Relaxed structures from a DFT study of tBuCOOH adsorbed on diamond(100)-(2×1), with one H on each dimer atom

They can include metastable forms and reference structures, such as a clean host or a free molecule. Learned potentials proposed many of the starting structures, and made any amorphous part.

A slab (C133H42O2), relaxed in r2SCAN+rVV10 with the first 64 atoms held:
177
Lattice="10.0616 0 0 0 10.0616 0 0 0 29" pbc="T T F"
H 0 0.053 5.001
H 2.515 0.054 5
H 5.031 0.055 5
H 7.546 0.054 5
H 0 2.539 5.028
H 2.516 2.54 5.028
H 5.031 2.541 5.029
H 7.546 2.54 5.028
H 0 5.085 5
H 2.516 5.085 5
H 5.031 5.085 5.001
H 7.546 5.085 5
H 0 7.57 5.028
H 2.517 7.57 5.029
H 5.031 7.57 5.028
H 7.545 7.57 5.029
C 0 0.473 6.012
C 2.515 0.473 6.011
C 5.031 0.474 6.012
C 7.546 0.473 6.011
C 0 2.096 6.029
C 2.515 2.097 6.029
C 5.031 2.097 6.03
C 7.546 2.097 6.029
C 0 5.504 6.012
C 2.515 5.504 6.012
C 5.031 5.504 6.012
C 7.546 5.504 6.012
C 0 7.127 6.03
C 2.516 7.127 6.03
C 5.031 7.127 6.029
C 7.546 7.127 6.03
C 1.258 0.11 6.818
C 3.773 0.11 6.818
C 6.288 0.11 6.818
C 8.804 0.11 6.818
C 1.258 2.446 6.843
C 3.773 2.446 6.844
C 6.289 2.446 6.844
C 8.804 2.446 6.843
C 1.258 5.141 6.818
C 3.773 5.141 6.819
C 6.288 5.141 6.819
C 8.804 5.141 6.818
C 1.258 7.477 6.843
C 3.774 7.477 6.843
C 6.288 7.477 6.843
C 8.804 7.477 6.843
C 1.258 3.808 7.638
C 3.773 3.808 7.638
C 6.289 3.808 7.638
C 8.804 3.808 7.638
C 1.258 8.839 7.638
C 3.773 8.839 7.638
C 6.288 8.839 7.638
C 8.804 8.839 7.638
C 1.258 1.258 7.823
C 3.773 1.258 7.823
C 6.288 1.258 7.823
C 8.804 1.258 7.823
C 1.258 6.289 7.823
C 3.773 6.289 7.824
C 6.288 6.289 7.824
C 8.804 6.289 7.823
C 0 3.809 8.563
C 2.515 3.809 8.563
C 5.031 3.809 8.563
C 7.546 3.809 8.563
C 0 8.839 8.563
C 2.515 8.839 8.563
C 5.031 8.839 8.563
C 7.546 8.839 8.563
C 0 1.261 8.675
C 2.515 1.261 8.675
C 5.031 1.26 8.675
C 7.546 1.261 8.674
C 0 6.292 8.675
C 2.515 6.292 8.675
C 5.031 6.292 8.676
C 7.546 6.292 8.675
C 0 2.556 9.456
C 2.515 2.556 9.456
C 5.031 2.556 9.456
C 7.546 2.556 9.456
C 0 7.587 9.457
C 2.515 7.587 9.457
C 5.031 7.587 9.457
C 7.546 7.587 9.457
C 0 0.008 9.568
C 2.515 0.008 9.568
C 5.031 0.008 9.568
C 7.546 0.008 9.568
C 0 5.039 9.569
C 2.515 5.039 9.569
C 5.031 5.039 9.569
C 7.546 5.039 9.569
C 1.258 2.558 10.308
C 3.773 2.558 10.307
C 6.289 2.558 10.307
C 8.803 2.558 10.307
C 1.258 7.589 10.309
C 3.773 7.589 10.309
C 6.288 7.589 10.309
C 8.804 7.589 10.308
C 1.258 0.008 10.494
C 3.773 0.008 10.494
C 6.289 0.008 10.493
C 8.804 0.008 10.493
C 1.258 5.04 10.495
C 3.773 5.04 10.495
C 6.288 5.04 10.495
C 8.804 5.04 10.494
C 1.258 1.371 11.287
C 3.773 1.37 11.287
C 6.289 1.371 11.286
C 8.803 1.371 11.288
C 1.258 3.707 11.313
C 3.773 3.706 11.313
C 6.289 3.707 11.312
C 8.804 3.707 11.312
C 1.258 6.402 11.29
C 3.773 6.402 11.29
C 6.288 6.402 11.29
C 8.804 6.402 11.29
C 1.258 8.738 11.314
C 3.773 8.737 11.313
C 6.288 8.738 11.314
C 8.804 8.738 11.313
C -0.001 1.721 12.1
C 2.515 1.72 12.1
C 5.032 1.718 12.1
C 7.546 1.72 12.101
C -0.001 3.344 12.119
C 2.516 3.343 12.12
C 5.031 3.343 12.118
C 7.546 3.344 12.119
C 0 6.752 12.103
C 2.516 6.753 12.104
C 5.031 6.754 12.104
C 7.546 6.753 12.103
C 0 8.375 12.119
C 2.516 8.376 12.122
C 5.03 8.377 12.123
C 7.546 8.376 12.12
H 2.517 1.268 13.097
H 5.03 1.252 13.091
H 7.545 1.276 13.103
H 10.057 1.275 13.101
H 2.52 3.763 13.132
H 5.028 3.775 13.126
H 7.547 3.766 13.13
H 10.059 3.767 13.129
H 0 6.312 13.106
H 2.516 6.313 13.107
H 5.03 6.314 13.107
H 7.546 6.313 13.106
H 2.525 8.794 13.133
H 5.025 8.797 13.132
H 7.545 8.794 13.131
H 10.059 8.792 13.131
H 1.156 2.492 14.776
H 1.166 9.978 14.877
H 4.895 2.311 15.01
O 4.046 0.217 15.204
O 4.046 2.442 15.46
C 3.486 1.217 15.582
C 1.327 2.489 15.854
C 1.371 10.042 15.947
H 1.834 3.416 16.121
H 1.942 9.158 16.23
C 2.135 1.26 16.279
H 0.355 2.469 16.35
H 0.418 10.036 16.48
C 2.429 1.324 17.788
H 2.983 2.229 18.042
H 3.006 0.456 18.111
H 1.485 1.333 18.337

A slab (C133H42O2), relaxed in r2SCAN+rVV10 with the first 64 atoms held:
177
Lattice="10.0616 0 0 0 10.0616 0 0 0 29" pbc="T T F"
H 0 0.053 5.001
H 2.515 0.054 5
H 5.031 0.055 5
H 7.546 0.054 5
H 0 2.539 5.028
H 2.516 2.54 5.028
H 5.031 2.541 5.029
H 7.546 2.54 5.028
H 0 5.085 5
H 2.516 5.085 5
H 5.031 5.085 5.001
H 7.546 5.085 5
H 0 7.57 5.028
H 2.517 7.57 5.029
H 5.031 7.57 5.028
H 7.545 7.57 5.029
C 0 0.473 6.012
C 2.515 0.473 6.011
C 5.031 0.474 6.012
C 7.546 0.473 6.011
C 0 2.096 6.029
C 2.515 2.097 6.029
C 5.031 2.097 6.03
C 7.546 2.097 6.029
C 0 5.504 6.012
C 2.515 5.504 6.012
C 5.031 5.504 6.012
C 7.546 5.504 6.012
C 0 7.127 6.03
C 2.516 7.127 6.03
C 5.031 7.127 6.029
C 7.546 7.127 6.03
C 1.258 0.11 6.818
C 3.773 0.11 6.818
C 6.288 0.11 6.818
C 8.804 0.11 6.818
C 1.258 2.446 6.843
C 3.773 2.446 6.844
C 6.289 2.446 6.844
C 8.804 2.446 6.843
C 1.258 5.141 6.818
C 3.773 5.141 6.819
C 6.288 5.141 6.819
C 8.804 5.141 6.818
C 1.258 7.477 6.843
C 3.774 7.477 6.843
C 6.288 7.477 6.843
C 8.804 7.477 6.843
C 1.258 3.808 7.638
C 3.773 3.808 7.638
C 6.289 3.808 7.638
C 8.804 3.808 7.638
C 1.258 8.839 7.638
C 3.773 8.839 7.638
C 6.288 8.839 7.638
C 8.804 8.839 7.638
C 1.258 1.258 7.823
C 3.773 1.258 7.823
C 6.288 1.258 7.823
C 8.804 1.258 7.823
C 1.258 6.289 7.823
C 3.773 6.289 7.824
C 6.288 6.289 7.824
C 8.804 6.289 7.823
C 0 3.808 8.563
C 2.515 3.808 8.563
C 5.031 3.808 8.563
C 7.546 3.808 8.563
C 0 8.84 8.563
C 2.515 8.84 8.563
C 5.031 8.84 8.563
C 7.546 8.84 8.563
C 0 1.261 8.675
C 2.515 1.261 8.675
C 5.031 1.261 8.675
C 7.546 1.261 8.675
C 0 6.292 8.674
C 2.515 6.292 8.675
C 5.031 6.292 8.675
C 7.546 6.292 8.675
C 0 2.556 9.457
C 2.515 2.556 9.457
C 5.031 2.556 9.457
C 7.546 2.556 9.457
C 0 7.587 9.456
C 2.515 7.587 9.456
C 5.031 7.587 9.457
C 7.546 7.587 9.456
C 0 0.009 9.569
C 2.515 0.009 9.569
C 5.031 0.009 9.569
C 7.546 0.009 9.569
C 0 5.039 9.568
C 2.515 5.039 9.568
C 5.031 5.039 9.569
C 7.546 5.039 9.569
C 1.258 2.559 10.309
C 3.773 2.558 10.309
C 6.289 2.559 10.309
C 8.804 2.559 10.309
C 1.258 7.589 10.307
C 3.773 7.589 10.308
C 6.288 7.589 10.308
C 8.804 7.589 10.307
C 1.258 0.01 10.494
C 3.773 0.009 10.494
C 6.289 0.009 10.495
C 8.804 0.009 10.495
C 1.258 5.039 10.493
C 3.773 5.039 10.494
C 6.288 5.039 10.494
C 8.804 5.039 10.494
C 1.257 1.372 11.29
C 3.773 1.371 11.29
C 6.289 1.371 11.29
C 8.804 1.372 11.29
C 1.257 3.707 11.314
C 3.773 3.707 11.313
C 6.289 3.707 11.314
C 8.804 3.707 11.313
C 1.258 6.402 11.287
C 3.773 6.401 11.288
C 6.288 6.402 11.288
C 8.804 6.401 11.287
C 1.258 8.738 11.312
C 3.773 8.738 11.312
C 6.289 8.738 11.313
C 8.804 8.737 11.312
C 0 1.723 12.104
C 2.515 1.722 12.103
C 5.031 1.722 12.103
C 7.546 1.722 12.104
C 0 3.346 12.123
C 2.515 3.345 12.12
C 5.031 3.344 12.119
C 7.547 3.346 12.122
C 0.001 6.749 12.1
C 2.515 6.751 12.101
C 5.03 6.752 12.101
C 7.546 6.751 12.1
C 0.001 8.374 12.118
C 2.515 8.375 12.119
C 5.03 8.375 12.119
C 7.547 8.374 12.12
H -0.001 1.283 13.107
H 2.515 1.282 13.106
H 5.031 1.282 13.106
H 7.547 1.282 13.106
H 2.514 3.764 13.132
H 5.029 3.762 13.132
H 7.555 3.764 13.133
H 10.056 3.767 13.132
H -0.001 6.283 13.09
H 2.514 6.307 13.103
H 5.027 6.306 13.102
H 7.548 6.299 13.097
H 2.516 8.797 13.13
H 5.028 8.799 13.129
H 7.551 8.794 13.131
H 10.059 8.807 13.125
H 6.192 7.539 14.758
H 6.185 4.973 14.979
H 9.947 7.336 14.997
O 9.042 5.267 15.21
O 9.111 7.492 15.463
C 8.517 6.284 15.595
C 6.379 7.589 15.832
C 6.396 5.088 16.044
H 6.902 8.521 16.044
C 7.177 6.372 16.308
H 5.413 7.608 16.342
H 6.955 4.211 16.37
H 5.445 5.122 16.58
C 7.486 6.507 17.809
H 8.048 7.419 18.014
H 8.061 5.651 18.169
H 6.548 6.547 18.366

A slab (C133H42O2), relaxed in r2SCAN+rVV10 with the first 64 atoms held:
177
Lattice="10.0616 0 0 0 10.0616 0 0 0 29" pbc="T T F"
H 0 0.053 5.001
H 2.515 0.054 5
H 5.031 0.055 5
H 7.546 0.054 5
H 0 2.539 5.028
H 2.516 2.54 5.028
H 5.031 2.541 5.029
H 7.546 2.54 5.028
H 0 5.085 5
H 2.516 5.085 5
H 5.031 5.085 5.001
H 7.546 5.085 5
H 0 7.57 5.028
H 2.517 7.57 5.029
H 5.031 7.57 5.028
H 7.545 7.57 5.029
C 0 0.473 6.012
C 2.515 0.473 6.011
C 5.031 0.474 6.012
C 7.546 0.473 6.011
C 0 2.096 6.029
C 2.515 2.097 6.029
C 5.031 2.097 6.03
C 7.546 2.097 6.029
C 0 5.504 6.012
C 2.515 5.504 6.012
C 5.031 5.504 6.012
C 7.546 5.504 6.012
C 0 7.127 6.03
C 2.516 7.127 6.03
C 5.031 7.127 6.029
C 7.546 7.127 6.03
C 1.258 0.11 6.818
C 3.773 0.11 6.818
C 6.288 0.11 6.818
C 8.804 0.11 6.818
C 1.258 2.446 6.843
C 3.773 2.446 6.844
C 6.289 2.446 6.844
C 8.804 2.446 6.843
C 1.258 5.141 6.818
C 3.773 5.141 6.819
C 6.288 5.141 6.819
C 8.804 5.141 6.818
C 1.258 7.477 6.843
C 3.774 7.477 6.843
C 6.288 7.477 6.843
C 8.804 7.477 6.843
C 1.258 3.808 7.638
C 3.773 3.808 7.638
C 6.289 3.808 7.638
C 8.804 3.808 7.638
C 1.258 8.839 7.638
C 3.773 8.839 7.638
C 6.288 8.839 7.638
C 8.804 8.839 7.638
C 1.258 1.258 7.823
C 3.773 1.258 7.823
C 6.288 1.258 7.823
C 8.804 1.258 7.823
C 1.258 6.289 7.823
C 3.773 6.289 7.824
C 6.288 6.289 7.824
C 8.804 6.289 7.823
C 0 3.809 8.563
C 2.515 3.808 8.564
C 5.031 3.808 8.563
C 7.546 3.809 8.563
C 0 8.839 8.563
C 2.515 8.839 8.563
C 5.03 8.839 8.563
C 7.546 8.839 8.563
C 0 1.261 8.675
C 2.515 1.261 8.675
C 5.031 1.261 8.675
C 7.546 1.261 8.675
C 0 6.292 8.675
C 2.515 6.292 8.675
C 5.031 6.292 8.675
C 7.546 6.292 8.675
C 0 2.556 9.456
C 2.515 2.556 9.457
C 5.031 2.556 9.457
C 7.546 2.556 9.456
C 0 7.587 9.456
C 2.515 7.587 9.457
C 5.03 7.587 9.457
C 7.546 7.587 9.456
C 0 0.008 9.568
C 2.515 0.008 9.569
C 5.031 0.008 9.569
C 7.546 0.008 9.568
C 0 5.039 9.569
C 2.515 5.039 9.569
C 5.031 5.039 9.569
C 7.546 5.039 9.569
C 1.258 2.558 10.309
C 3.773 2.558 10.309
C 6.288 2.558 10.308
C 8.804 2.558 10.307
C 1.258 7.59 10.308
C 3.773 7.589 10.308
C 6.288 7.589 10.308
C 8.804 7.589 10.307
C 1.258 0.009 10.495
C 3.773 0.009 10.494
C 6.288 0.009 10.493
C 8.804 0.009 10.493
C 1.258 5.04 10.495
C 3.773 5.04 10.495
C 6.288 5.04 10.494
C 8.804 5.04 10.494
C 1.257 1.371 11.29
C 3.772 1.371 11.289
C 6.289 1.37 11.288
C 8.805 1.371 11.287
C 1.257 3.706 11.314
C 3.773 3.707 11.314
C 6.289 3.707 11.313
C 8.805 3.706 11.313
C 1.258 6.402 11.289
C 3.773 6.402 11.289
C 6.288 6.402 11.289
C 8.805 6.402 11.288
C 1.257 8.738 11.313
C 3.773 8.738 11.313
C 6.288 8.738 11.312
C 8.805 8.738 11.312
C 0 1.72 12.105
C 2.515 1.72 12.103
C 5.031 1.72 12.101
C 7.547 1.72 12.099
C 0 3.342 12.12
C 2.515 3.343 12.12
C 5.031 3.344 12.12
C 7.547 3.343 12.119
C 0 6.753 12.102
C 2.515 6.753 12.103
C 5.03 6.753 12.102
C 7.547 6.752 12.101
C 0 8.377 12.122
C 2.515 8.376 12.12
C 5.03 8.376 12.12
C 7.547 8.375 12.117
H 2.514 1.28 13.105
H 5.026 1.272 13.102
H 7.566 1.271 13.097
H 10.054 1.279 13.106
H -0.001 3.761 13.132
H 2.514 3.763 13.132
H 5.03 3.765 13.131
H 7.549 3.763 13.131
H 0.002 6.307 13.103
H 2.515 6.312 13.105
H 5.028 6.308 13.104
H 7.548 6.305 13.101
H 2.514 8.795 13.131
H 5.03 8.799 13.13
H 7.551 8.802 13.125
H 10.059 8.802 13.13
H 6.301 7.503 14.775
H 8.873 7.447 14.877
H 6.597 1.2 15.078
O 8.657 0.272 15.233
O 6.434 0.339 15.493
C 7.641 9.798 15.604
C 8.812 7.642 15.949
C 6.303 7.675 15.853
H 5.392 8.212 16.115
H 9.713 8.18 16.243
C 7.556 8.442 16.285
H 6.289 6.703 16.351
H 8.785 6.684 16.471
C 7.498 8.724 17.797
H 6.61 9.302 18.056
H 8.383 9.273 18.126
H 7.463 7.776 18.337

A slab (C133H42O2), relaxed in r2SCAN+rVV10 with the first 64 atoms held:
177
Lattice="10.0616 0 0 0 10.0616 0 0 0 29" pbc="T T F"
H 0 0.053 5.001
H 2.515 0.054 5
H 5.031 0.055 5
H 7.546 0.054 5
H 0 2.539 5.028
H 2.516 2.54 5.028
H 5.031 2.541 5.029
H 7.546 2.54 5.028
H 0 5.085 5
H 2.516 5.085 5
H 5.031 5.085 5.001
H 7.546 5.085 5
H 0 7.57 5.028
H 2.517 7.57 5.029
H 5.031 7.57 5.028
H 7.545 7.57 5.029
C 0 0.473 6.012
C 2.515 0.473 6.011
C 5.031 0.474 6.012
C 7.546 0.473 6.011
C 0 2.096 6.029
C 2.515 2.097 6.029
C 5.031 2.097 6.03
C 7.546 2.097 6.029
C 0 5.504 6.012
C 2.515 5.504 6.012
C 5.031 5.504 6.012
C 7.546 5.504 6.012
C 0 7.127 6.03
C 2.516 7.127 6.03
C 5.031 7.127 6.029
C 7.546 7.127 6.03
C 1.258 0.11 6.818
C 3.773 0.11 6.818
C 6.288 0.11 6.818
C 8.804 0.11 6.818
C 1.258 2.446 6.843
C 3.773 2.446 6.844
C 6.289 2.446 6.844
C 8.804 2.446 6.843
C 1.258 5.141 6.818
C 3.773 5.141 6.819
C 6.288 5.141 6.819
C 8.804 5.141 6.818
C 1.258 7.477 6.843
C 3.774 7.477 6.843
C 6.288 7.477 6.843
C 8.804 7.477 6.843
C 1.258 3.808 7.638
C 3.773 3.808 7.638
C 6.289 3.808 7.638
C 8.804 3.808 7.638
C 1.258 8.839 7.638
C 3.773 8.839 7.638
C 6.288 8.839 7.638
C 8.804 8.839 7.638
C 1.258 1.258 7.823
C 3.773 1.258 7.823
C 6.288 1.258 7.823
C 8.804 1.258 7.823
C 1.258 6.289 7.823
C 3.773 6.289 7.824
C 6.288 6.289 7.824
C 8.804 6.289 7.823
C 0 3.808 8.563
C 2.515 3.808 8.563
C 5.031 3.808 8.563
C 7.546 3.808 8.563
C 0 8.84 8.563
C 2.515 8.84 8.563
C 5.031 8.84 8.563
C 7.546 8.84 8.563
C 0 1.261 8.675
C 2.515 1.261 8.675
C 5.031 1.261 8.675
C 7.546 1.261 8.675
C 0 6.292 8.675
C 2.515 6.292 8.675
C 5.031 6.292 8.675
C 7.546 6.292 8.675
C 0 2.556 9.457
C 2.515 2.556 9.457
C 5.031 2.556 9.457
C 7.546 2.556 9.457
C 0 7.587 9.456
C 2.515 7.587 9.456
C 5.031 7.587 9.456
C 7.546 7.587 9.456
C 0 0.009 9.569
C 2.515 0.009 9.569
C 5.031 0.009 9.569
C 7.546 0.009 9.569
C 0 5.039 9.568
C 2.515 5.039 9.568
C 5.031 5.039 9.569
C 7.546 5.039 9.569
C 1.258 2.559 10.309
C 3.773 2.559 10.309
C 6.288 2.558 10.308
C 8.804 2.559 10.309
C 1.258 7.589 10.307
C 3.773 7.589 10.307
C 6.288 7.589 10.307
C 8.804 7.589 10.307
C 1.258 0.009 10.495
C 3.773 0.01 10.495
C 6.288 0.009 10.494
C 8.804 0.009 10.495
C 1.258 5.039 10.494
C 3.773 5.039 10.494
C 6.288 5.039 10.494
C 8.804 5.039 10.494
C 1.258 1.372 11.29
C 3.773 1.372 11.29
C 6.288 1.371 11.29
C 8.804 1.371 11.29
C 1.258 3.707 11.313
C 3.772 3.707 11.314
C 6.288 3.707 11.313
C 8.805 3.707 11.314
C 1.258 6.401 11.287
C 3.773 6.401 11.287
C 6.288 6.402 11.288
C 8.804 6.402 11.287
C 1.257 8.737 11.313
C 3.773 8.738 11.313
C 6.288 8.738 11.312
C 8.804 8.738 11.313
C 0 1.722 12.104
C 2.515 1.723 12.104
C 5.031 1.722 12.103
C 7.546 1.722 12.103
C 0.001 3.346 12.122
C 2.515 3.346 12.123
C 5.03 3.345 12.12
C 7.546 3.344 12.119
C 2.516 6.749 12.1
C 0 6.751 12.1
C 5.03 6.751 12.101
C 7.546 6.752 12.1
C 0 8.374 12.12
C 2.516 8.374 12.119
C 5.031 8.375 12.119
C 7.546 8.375 12.118
H 0.001 1.282 13.107
H 2.514 1.283 13.107
H 5.031 1.282 13.106
H 7.547 1.282 13.106
H 0.009 3.764 13.133
H 2.509 3.766 13.133
H 5.029 3.764 13.132
H 7.544 3.762 13.131
H 0.001 6.298 13.096
H 2.514 6.282 13.091
H 5.03 6.307 13.103
H 7.542 6.306 13.101
H 0.005 8.794 13.131
H 2.513 8.806 13.126
H 5.032 8.797 13.13
H 7.543 8.799 13.128
H 8.682 7.546 14.753
H 8.654 4.977 14.955
H 2.365 7.319 14.998
O 1.455 5.252 15.208
O 1.527 7.477 15.46
C 0.931 6.27 15.591
C 8.862 7.586 15.829
C 8.861 5.083 16.022
H 9.387 8.513 16.053
H 9.414 4.2 16.342
C 9.65 6.36 16.299
H 7.892 7.604 16.332
H 7.909 5.118 16.554
C 9.954 6.481 17.802
H 0.461 7.387 18.016
H 0.46 5.618 18.157
H 9.014 6.524 18.355
